Relaxed structures from a DFT study of H2 adsorbed on bare Ru(0001)

They can include metastable forms and reference structures, such as a clean host or a free molecule. Learned potentials proposed many of the starting structures, and made any amorphous part.

A slab (H2Ru64), relaxed in r2SCAN+rVV10 with the first 32 atoms held:
66
Lattice="10.788 0 0 -5.394 9.3427 0 0 0 23" pbc="T T F"
Ru 0 1.557 5
Ru 2.697 1.557 5
Ru 5.394 1.557 5
Ru 8.091 1.557 5
Ru -1.349 3.893 5
Ru 1.349 3.893 5
Ru 4.045 3.893 5
Ru 6.743 3.893 5
Ru -2.697 6.229 5
Ru 0 6.229 5
Ru 2.697 6.229 5
Ru 5.394 6.229 5
Ru -4.045 8.564 5
Ru -1.349 8.564 5
Ru 1.349 8.564 5
Ru 4.045 8.564 5
Ru 1.349 0.779 7.126
Ru 4.045 0.779 7.126
Ru 6.743 0.779 7.126
Ru 9.44 0.779 7.126
Ru 0 3.114 7.126
Ru 2.697 3.114 7.126
Ru 5.394 3.114 7.126
Ru 8.091 3.114 7.126
Ru -1.349 5.45 7.126
Ru 1.349 5.45 7.126
Ru 4.045 5.45 7.126
Ru 6.743 5.45 7.126
Ru -2.697 7.786 7.126
Ru 0 7.786 7.126
Ru 2.697 7.786 7.126
Ru 5.394 7.786 7.126
Ru 0.002 1.558 9.228
Ru 2.71 1.554 9.243
Ru 1.358 3.883 9.241
Ru 6.753 3.888 9.248
Ru 0.012 6.224 9.246
Ru 2.705 6.225 9.246
Ru -4.035 8.554 9.238
Ru -1.342 8.561 9.242
Ru 1.359 8.557 9.246
Ru 4.061 8.562 9.241
Ru 8.101 1.55 9.256
Ru 5.403 1.551 9.255
Ru -1.336 3.889 9.256
Ru 4.055 3.888 9.253
Ru -2.687 6.226 9.256
Ru 5.403 6.224 9.253
Ru 4.075 0.78 11.293
Ru 6.751 0.771 11.295
Ru 9.426 0.778 11.293
Ru -0.005 3.125 11.294
Ru 2.719 3.134 11.293
Ru 5.399 3.111 11.299
Ru 8.098 3.11 11.297
Ru -1.338 5.448 11.294
Ru 1.354 5.442 11.296
Ru 6.748 5.449 11.299
Ru 4.048 5.452 11.294
Ru -2.685 7.763 11.294
Ru 0.003 7.785 11.295
Ru 2.707 7.786 11.296
Ru 5.389 7.759 11.293
Ru 1.368 0.775 11.39
H 1.701 0.461 13.029
H 0.999 1.09 13.021

A slab (H2Ru64), relaxed in r2SCAN+rVV10 with the first 32 atoms held:
66
Lattice="10.788 0 0 -5.394 9.3427 0 0 0 23" pbc="T T F"
Ru 0 1.557 5
Ru 2.697 1.557 5
Ru 5.394 1.557 5
Ru 8.091 1.557 5
Ru -1.349 3.893 5
Ru 1.349 3.893 5
Ru 4.045 3.893 5
Ru 6.743 3.893 5
Ru -2.697 6.229 5
Ru 0 6.229 5
Ru 2.697 6.229 5
Ru 5.394 6.229 5
Ru -4.045 8.564 5
Ru -1.349 8.564 5
Ru 1.349 8.564 5
Ru 4.045 8.564 5
Ru 1.349 0.779 7.126
Ru 4.045 0.779 7.126
Ru 6.743 0.779 7.126
Ru 9.44 0.779 7.126
Ru 0 3.114 7.126
Ru 2.697 3.114 7.126
Ru 5.394 3.114 7.126
Ru 8.091 3.114 7.126
Ru -1.349 5.45 7.126
Ru 1.349 5.45 7.126
Ru 4.045 5.45 7.126
Ru 6.743 5.45 7.126
Ru -2.697 7.786 7.126
Ru 0 7.786 7.126
Ru 2.697 7.786 7.126
Ru 5.394 7.786 7.126
Ru 0.001 1.557 9.227
Ru 2.711 1.554 9.241
Ru 1.359 3.881 9.241
Ru 6.753 3.887 9.248
Ru 0.012 6.224 9.246
Ru 2.705 6.224 9.246
Ru -4.035 8.554 9.241
Ru -1.341 8.56 9.243
Ru 1.359 8.556 9.246
Ru 4.06 8.561 9.241
Ru 8.101 1.549 9.257
Ru 5.402 1.55 9.255
Ru -1.336 3.888 9.256
Ru 4.055 3.888 9.253
Ru -2.687 6.225 9.255
Ru 5.403 6.223 9.253
Ru 4.073 0.78 11.293
Ru 6.75 0.771 11.295
Ru 9.428 0.778 11.294
Ru -0.005 3.125 11.293
Ru 2.719 3.133 11.293
Ru 5.398 3.11 11.299
Ru 8.099 3.11 11.297
Ru -1.338 5.447 11.295
Ru 1.354 5.442 11.296
Ru 4.047 5.449 11.294
Ru 6.748 5.449 11.299
Ru -2.684 7.761 11.293
Ru 0.003 7.784 11.296
Ru 2.707 7.785 11.296
Ru 5.388 7.757 11.293
Ru 1.365 0.768 11.39
H 1.763 0.557 13.031
H 0.929 0.997 13.019

A slab (H2Ru64), relaxed in r2SCAN+rVV10 with the first 32 atoms held:
66
Lattice="10.788 0 0 -5.394 9.3427 0 0 0 23" pbc="T T F"
Ru 0 1.557 5
Ru 2.697 1.557 5
Ru 5.394 1.557 5
Ru 8.091 1.557 5
Ru -1.349 3.893 5
Ru 1.349 3.893 5
Ru 4.045 3.893 5
Ru 6.743 3.893 5
Ru -2.697 6.229 5
Ru 0 6.229 5
Ru 2.697 6.229 5
Ru 5.394 6.229 5
Ru -4.045 8.564 5
Ru -1.349 8.564 5
Ru 1.349 8.564 5
Ru 4.045 8.564 5
Ru 1.349 0.779 7.126
Ru 4.045 0.779 7.126
Ru 6.743 0.779 7.126
Ru 9.44 0.779 7.126
Ru 0 3.114 7.126
Ru 2.697 3.114 7.126
Ru 5.394 3.114 7.126
Ru 8.091 3.114 7.126
Ru -1.349 5.45 7.126
Ru 1.349 5.45 7.126
Ru 4.045 5.45 7.126
Ru 6.743 5.45 7.126
Ru -2.697 7.786 7.126
Ru 0 7.786 7.126
Ru 2.697 7.786 7.126
Ru 5.394 7.786 7.126
Ru 0.01 1.552 9.244
Ru 5.4 1.552 9.248
Ru 1.354 3.891 9.236
Ru 4.058 3.89 9.239
Ru -2.69 6.211 9.228
Ru 0.006 6.227 9.242
Ru 2.705 6.226 9.242
Ru 5.407 6.228 9.242
Ru -1.345 8.562 9.249
Ru 1.359 8.562 9.243
Ru 4.053 8.562 9.244
Ru 2.705 1.559 9.255
Ru 8.101 1.553 9.251
Ru -1.339 3.886 9.253
Ru 6.751 3.887 9.25
Ru -4.032 8.564 9.252
Ru 6.747 0.773 11.294
Ru 9.444 0.771 11.295
Ru -0.003 3.111 11.292
Ru 5.409 3.115 11.294
Ru 8.097 3.112 11.296
Ru 2.702 3.201 11.319
Ru 1.351 5.444 11.288
Ru 4.05 5.447 11.287
Ru -1.338 5.455 11.29
Ru 6.742 5.451 11.291
Ru -2.692 7.735 11.312
Ru 0.011 7.795 11.289
Ru 2.699 7.785 11.289
Ru 5.395 7.794 11.292
Ru 1.331 0.771 11.354
Ru 4.074 0.765 11.351
H 2.73 1.759 12.335
H -2.708 9.176 12.377

A slab (H2Ru64), relaxed in rev-vdW-DF2 with the first 32 atoms held:
66
Lattice="10.8452 0 0 -5.4226 9.3922 0 0 0 23.1219" pbc="T T F"
Ru 0 1.565 5.027
Ru 2.711 1.565 5.027
Ru 5.423 1.565 5.027
Ru 8.134 1.565 5.027
Ru -1.356 3.914 5.027
Ru 1.356 3.914 5.027
Ru 4.066 3.914 5.027
Ru 6.779 3.914 5.027
Ru -2.711 6.262 5.027
Ru 0 6.262 5.027
Ru 2.711 6.262 5.027
Ru 5.423 6.262 5.027
Ru -4.066 8.609 5.027
Ru -1.356 8.609 5.027
Ru 1.356 8.609 5.027
Ru 4.066 8.609 5.027
Ru 1.356 0.783 7.164
Ru 4.066 0.783 7.164
Ru 6.779 0.783 7.164
Ru 9.49 0.783 7.164
Ru 0 3.131 7.164
Ru 2.711 3.131 7.164
Ru 5.423 3.131 7.164
Ru 8.134 3.131 7.164
Ru -1.356 5.479 7.164
Ru 1.356 5.479 7.164
Ru 4.066 5.479 7.164
Ru 6.779 5.479 7.164
Ru -2.711 7.827 7.164
Ru 0 7.827 7.164
Ru 2.711 7.827 7.164
Ru 5.423 7.827 7.164
Ru -0.002 1.567 9.278
Ru 2.725 1.563 9.29
Ru 5.428 1.56 9.302
Ru 8.143 1.559 9.303
Ru -1.345 3.909 9.303
Ru 1.364 3.903 9.289
Ru 4.074 3.909 9.3
Ru 6.787 3.909 9.295
Ru -2.704 6.26 9.302
Ru 0.01 6.258 9.294
Ru 2.717 6.258 9.294
Ru 5.43 6.258 9.3
Ru -4.059 8.6 9.29
Ru -1.351 8.607 9.291
Ru 1.364 8.603 9.294
Ru 4.08 8.608 9.289
Ru 1.369 0.774 11.438
Ru 4.094 0.783 11.355
Ru 6.784 0.776 11.355
Ru 9.475 0.782 11.355
Ru -0.006 3.144 11.355
Ru 5.425 3.128 11.359
Ru 8.14 3.127 11.358
Ru 2.731 3.151 11.354
Ru -1.347 5.478 11.355
Ru 1.36 5.471 11.357
Ru 4.067 5.479 11.355
Ru 6.782 5.478 11.359
Ru -2.698 7.803 11.355
Ru 0.001 7.826 11.357
Ru 2.72 7.827 11.357
Ru 5.415 7.8 11.354
H 1.753 0.553 13.117
H 0.955 1.012 13.108

A slab (H2Ru64), relaxed in vdW-DF2 with the first 32 atoms held:
66
Lattice="11.1785 0 0 -5.5893 9.6809 0 0 0 23.8326" pbc="T T F"
Ru 0 1.613 5.181
Ru 2.795 1.613 5.181
Ru 5.589 1.613 5.181
Ru 8.384 1.613 5.181
Ru -1.398 4.034 5.181
Ru 1.398 4.034 5.181
Ru 4.191 4.034 5.181
Ru 6.987 4.034 5.181
Ru -2.795 6.455 5.181
Ru 0 6.455 5.181
Ru 2.795 6.455 5.181
Ru 5.589 6.455 5.181
Ru -4.191 8.874 5.181
Ru -1.398 8.874 5.181
Ru 1.398 8.874 5.181
Ru 4.191 8.874 5.181
Ru 1.398 0.807 7.384
Ru 4.191 0.807 7.384
Ru 6.987 0.807 7.384
Ru 9.782 0.807 7.384
Ru 0 3.227 7.384
Ru 2.795 3.227 7.384
Ru 5.589 3.227 7.384
Ru 8.384 3.227 7.384
Ru -1.398 5.647 7.384
Ru 1.398 5.647 7.384
Ru 4.191 5.647 7.384
Ru 6.987 5.647 7.384
Ru -2.795 8.068 7.384
Ru 0 8.068 7.384
Ru 2.795 8.068 7.384
Ru 5.589 8.068 7.384
Ru 0.001 1.613 9.572
Ru 2.804 1.611 9.581
Ru 5.594 1.608 9.586
Ru 8.392 1.607 9.587
Ru -1.388 4.03 9.586
Ru 1.404 4.024 9.573
Ru 4.198 4.029 9.585
Ru 6.994 4.029 9.579
Ru -2.788 6.453 9.586
Ru 0.009 6.451 9.579
Ru 2.8 6.451 9.578
Ru 5.596 6.451 9.585
Ru -4.184 8.868 9.582
Ru -1.394 8.872 9.575
Ru 1.405 8.868 9.579
Ru 4.204 8.873 9.573
Ru 4.223 0.806 11.7
Ru 6.992 0.8 11.702
Ru 9.761 0.805 11.699
Ru -0.01 3.246 11.698
Ru 5.591 3.224 11.705
Ru 8.39 3.224 11.704
Ru 2.815 3.252 11.699
Ru -1.389 5.646 11.702
Ru 1.4 5.639 11.703
Ru 4.191 5.647 11.702
Ru 6.99 5.647 11.705
Ru -2.778 8.041 11.7
Ru 5.578 8.038 11.699
Ru -0.001 8.068 11.703
Ru 2.805 8.069 11.703
Ru 1.409 0.799 11.801
H 1.764 0.624 13.618
H 1.038 0.998 13.613

A slab (H2Ru64), relaxed in RPBE with the first 32 atoms held:
66
Lattice="10.939 0 0 -5.4695 9.4735 0 0 0 23.322" pbc="T T F"
Ru 0 1.579 5.07
Ru 2.735 1.579 5.07
Ru 5.47 1.579 5.07
Ru 8.204 1.579 5.07
Ru -1.368 3.947 5.07
Ru 1.368 3.947 5.07
Ru 4.102 3.947 5.07
Ru 6.837 3.947 5.07
Ru -2.735 6.316 5.07
Ru 0 6.316 5.07
Ru 2.735 6.316 5.07
Ru 5.469 6.316 5.07
Ru -4.102 8.684 5.07
Ru -1.368 8.684 5.07
Ru 1.368 8.684 5.07
Ru 4.102 8.684 5.07
Ru 1.368 0.79 7.226
Ru 4.102 0.79 7.226
Ru 6.837 0.79 7.226
Ru 9.572 0.79 7.226
Ru 0 3.158 7.226
Ru 2.735 3.158 7.226
Ru 5.469 3.158 7.226
Ru 8.204 3.158 7.226
Ru -1.368 5.526 7.226
Ru 1.368 5.526 7.226
Ru 4.102 5.526 7.226
Ru 6.837 5.526 7.226
Ru -2.735 7.895 7.226
Ru 0 7.895 7.226
Ru 2.735 7.895 7.226
Ru 5.47 7.895 7.226
Ru -0.001 1.58 9.358
Ru 2.748 1.576 9.371
Ru 5.476 1.573 9.384
Ru 8.213 1.572 9.385
Ru -1.356 3.943 9.384
Ru 1.376 3.936 9.37
Ru 4.11 3.943 9.381
Ru 6.845 3.942 9.377
Ru -2.726 6.314 9.384
Ru 0.01 6.312 9.375
Ru 2.741 6.312 9.374
Ru 5.477 6.311 9.381
Ru -4.093 8.675 9.371
Ru -1.362 8.681 9.372
Ru 1.376 8.677 9.375
Ru 4.116 8.682 9.37
Ru 4.13 0.79 11.449
Ru 6.843 0.782 11.449
Ru 9.556 0.789 11.449
Ru -0.007 3.171 11.449
Ru 2.755 3.179 11.448
Ru -1.358 5.524 11.449
Ru 4.102 5.527 11.449
Ru -2.721 7.87 11.449
Ru 5.461 7.866 11.448
Ru 1.383 0.779 11.546
Ru 5.472 3.154 11.453
Ru 8.21 3.154 11.452
Ru 1.371 5.518 11.451
Ru 6.841 5.526 11.453
Ru 0.001 7.894 11.45
Ru 2.744 7.895 11.451
H 1.763 0.549 13.221
H 0.968 1.009 13.213

A slab (H2Ru64), relaxed in rev-vdW-DF2 with the first 32 atoms held:
66
Lattice="10.8452 0 0 -5.4226 9.3922 0 0 0 23.1219" pbc="T T F"
Ru 0 1.565 5.027
Ru 2.711 1.565 5.027
Ru 5.423 1.565 5.027
Ru 8.134 1.565 5.027
Ru -1.356 3.914 5.027
Ru 1.356 3.914 5.027
Ru 4.066 3.914 5.027
Ru 6.779 3.914 5.027
Ru -2.711 6.262 5.027
Ru 0 6.262 5.027
Ru 2.711 6.262 5.027
Ru 5.423 6.262 5.027
Ru -4.066 8.609 5.027
Ru -1.356 8.609 5.027
Ru 1.356 8.609 5.027
Ru 4.066 8.609 5.027
Ru 1.356 0.783 7.164
Ru 4.066 0.783 7.164
Ru 6.779 0.783 7.164
Ru 9.49 0.783 7.164
Ru 0 3.131 7.164
Ru 2.711 3.131 7.164
Ru 5.423 3.131 7.164
Ru 8.134 3.131 7.164
Ru -1.356 5.479 7.164
Ru 1.356 5.479 7.164
Ru 4.066 5.479 7.164
Ru 6.779 5.479 7.164
Ru -2.711 7.827 7.164
Ru 0 7.827 7.164
Ru 2.711 7.827 7.164
Ru 5.423 7.827 7.164
Ru 0.008 1.563 9.298
Ru 2.716 1.559 9.293
Ru 5.428 1.562 9.292
Ru 8.14 1.562 9.292
Ru -1.352 3.911 9.284
Ru 1.361 3.911 9.305
Ru 4.075 3.913 9.293
Ru 6.785 3.91 9.297
Ru -2.702 6.256 9.304
Ru 0.004 6.26 9.283
Ru 2.718 6.256 9.298
Ru 5.434 6.262 9.287
Ru -4.061 8.6 9.287
Ru -1.349 8.606 9.297
Ru 1.362 8.606 9.291
Ru 4.075 8.605 9.291
Ru 6.78 0.781 11.35
Ru 1.358 0.761 11.372
Ru 4.081 0.78 11.354
Ru 9.481 0.777 11.353
Ru -0.027 3.128 11.377
Ru 2.731 3.119 11.398
Ru 5.432 3.12 11.354
Ru 8.137 3.126 11.352
Ru -1.344 5.472 11.352
Ru 1.345 5.504 11.378
Ru 4.088 5.488 11.372
Ru 6.779 5.474 11.355
Ru -2.707 7.828 11.355
Ru 0.006 7.826 11.352
Ru 2.712 7.837 11.353
Ru 5.422 7.827 11.352
H 1.35 2.323 12.437
H 2.731 4.714 12.438

A slab (H2Ru64), relaxed in vdW-DF2 with the first 32 atoms held:
66
Lattice="11.1785 0 0 -5.5893 9.6809 0 0 0 23.8326" pbc="T T F"
Ru 0 1.613 5.181
Ru 2.795 1.613 5.181
Ru 5.589 1.613 5.181
Ru 8.384 1.613 5.181
Ru -1.398 4.034 5.181
Ru 1.398 4.034 5.181
Ru 4.191 4.034 5.181
Ru 6.987 4.034 5.181
Ru -2.795 6.455 5.181
Ru 0 6.455 5.181
Ru 2.795 6.455 5.181
Ru 5.589 6.455 5.181
Ru -4.191 8.874 5.181
Ru -1.398 8.874 5.181
Ru 1.398 8.874 5.181
Ru 4.191 8.874 5.181
Ru 1.398 0.807 7.384
Ru 4.191 0.807 7.384
Ru 6.987 0.807 7.384
Ru 9.782 0.807 7.384
Ru 0 3.227 7.384
Ru 2.795 3.227 7.384
Ru 5.589 3.227 7.384
Ru 8.384 3.227 7.384
Ru -1.398 5.647 7.384
Ru 1.398 5.647 7.384
Ru 4.191 5.647 7.384
Ru 6.987 5.647 7.384
Ru -2.795 8.068 7.384
Ru 0 8.068 7.384
Ru 2.795 8.068 7.384
Ru 5.589 8.068 7.384
Ru 0.008 1.611 9.585
Ru 2.8 1.606 9.578
Ru 5.594 1.611 9.577
Ru 8.391 1.61 9.576
Ru -1.394 4.032 9.568
Ru 1.402 4.031 9.592
Ru 4.201 4.033 9.579
Ru 6.993 4.03 9.583
Ru -2.785 6.449 9.59
Ru 2.801 6.449 9.585
Ru 0.003 6.452 9.567
Ru 5.601 6.455 9.571
Ru -4.187 8.864 9.571
Ru -1.391 8.871 9.583
Ru 1.404 8.87 9.575
Ru 4.2 8.87 9.576
Ru 1.403 0.779 11.72
Ru 4.208 0.806 11.702
Ru 6.99 0.805 11.694
Ru 9.769 0.8 11.7
Ru -0.038 3.226 11.729
Ru 2.824 3.21 11.749
Ru 5.599 3.214 11.702
Ru 8.39 3.221 11.697
Ru -1.381 5.638 11.697
Ru 6.985 5.643 11.701
Ru 1.379 5.68 11.729
Ru 4.22 5.657 11.72
Ru -2.791 8.07 11.701
Ru 0.009 8.065 11.697
Ru 2.794 8.082 11.7
Ru 5.59 8.067 11.697
H 1.389 2.394 12.757
H 2.814 4.862 12.758

A slab (H2Ru64), relaxed in RPBE with the first 32 atoms held:
66
Lattice="10.939 0 0 -5.4695 9.4735 0 0 0 23.322" pbc="T T F"
Ru 0 1.579 5.07
Ru 2.735 1.579 5.07
Ru 5.47 1.579 5.07
Ru 8.204 1.579 5.07
Ru -1.368 3.947 5.07
Ru 1.368 3.947 5.07
Ru 4.102 3.947 5.07
Ru 6.837 3.947 5.07
Ru -2.735 6.316 5.07
Ru 0 6.316 5.07
Ru 2.735 6.316 5.07
Ru 5.469 6.316 5.07
Ru -4.102 8.684 5.07
Ru -1.368 8.684 5.07
Ru 1.368 8.684 5.07
Ru 4.102 8.684 5.07
Ru 1.368 0.79 7.226
Ru 4.102 0.79 7.226
Ru 6.837 0.79 7.226
Ru 9.572 0.79 7.226
Ru 0 3.158 7.226
Ru 2.735 3.158 7.226
Ru 5.469 3.158 7.226
Ru 8.204 3.158 7.226
Ru -1.368 5.526 7.226
Ru 1.368 5.526 7.226
Ru 4.102 5.526 7.226
Ru 6.837 5.526 7.226
Ru -2.735 7.895 7.226
Ru 0 7.895 7.226
Ru 2.735 7.895 7.226
Ru 5.47 7.895 7.226
Ru 0.009 1.576 9.38
Ru 2.74 1.572 9.374
Ru 5.476 1.575 9.373
Ru 8.211 1.576 9.372
Ru -1.364 3.945 9.365
Ru 1.373 3.944 9.386
Ru 4.111 3.946 9.374
Ru 6.844 3.943 9.379
Ru -2.725 6.31 9.386
Ru 0.004 6.314 9.364
Ru 2.742 6.31 9.38
Ru 5.481 6.316 9.368
Ru -4.096 8.674 9.368
Ru -1.36 8.68 9.379
Ru 1.374 8.68 9.372
Ru 4.111 8.679 9.372
Ru 4.117 0.786 11.449
Ru 6.839 0.788 11.444
Ru 9.563 0.784 11.447
Ru 5.48 3.147 11.449
Ru 8.207 3.153 11.447
Ru -1.357 5.52 11.446
Ru 6.839 5.521 11.449
Ru -2.73 7.895 11.45
Ru 0.006 7.894 11.446
Ru 2.735 7.905 11.447
Ru 5.47 7.894 11.447
Ru 1.37 0.77 11.467
Ru 2.751 3.148 11.496
Ru -0.025 3.152 11.473
Ru 4.121 5.534 11.468
Ru 1.36 5.551 11.473
H 1.365 2.342 12.524
H 2.758 4.752 12.526
